Relaxed surfaces of MoV6Se11S3 (R3)

Miller indices refer to the conventional cell with roughly a = 8.7 Å, c = 19.0 Å. A slab's termination, or an adsorbate's site, needn't be the most stable one. Unless it was free, the lattice is the bulk crystal's, which may come from another functional.

A (0001) slab (2 Mo, 6 S, 22 Se and 12 V atoms, net moment 11.5 μB), relaxed in r2SCAN+rVV10 with the first 14 atoms held:
42
Lattice="8.7264 0 0 -4.3632 7.5572 0 0 0 24.1614" pbc="T T F"
S 0.619 1.785 10.393
S -3.127 6.129 10.393
S 2.508 7.201 10.393
Se 3.745 0.711 10.536
Se 6.238 2.888 10.536
Se 3.106 3.959 10.536
Se 0 5.038 10.53
Se 1.256 3.579 13.625
Se -1.892 4.68 13.625
Se 0.636 6.856 13.625
Se 1.862 0.368 13.708
Se 7.476 1.429 13.708
Se 4.363 2.519 13.71
Se 3.751 5.76 13.708
Se 0.632 1.819 7.288
Se -3.103 6.1 7.288
Se 2.472 7.195 7.288
Se 3.749 0.72 7.38
Se 6.229 2.887 7.38
Se 3.112 3.951 7.38
Se 0 5.038 7.374
Mo 0 0 8.916
V 5.638 1.055 8.964
V 2.458 2.147 8.964
V -0.599 3.207 8.959
V 4.993 4.355 8.964
V 1.885 5.435 8.959
V -1.287 6.472 8.959
Mo 0 5.038 15.244
V 3.761 0.691 15.288
V 0.628 1.831 15.294
V 6.247 2.912 15.288
V 3.081 3.955 15.288
V -3.091 6.098 15.294
V 2.463 7.186 15.294
S 1.237 3.609 16.723
S -1.856 4.682 16.723
S 0.619 6.824 16.723
Se 1.874 0.373 16.876
Se 7.467 1.437 16.876
Se 4.363 2.519 16.874
Se 3.749 5.748 16.876
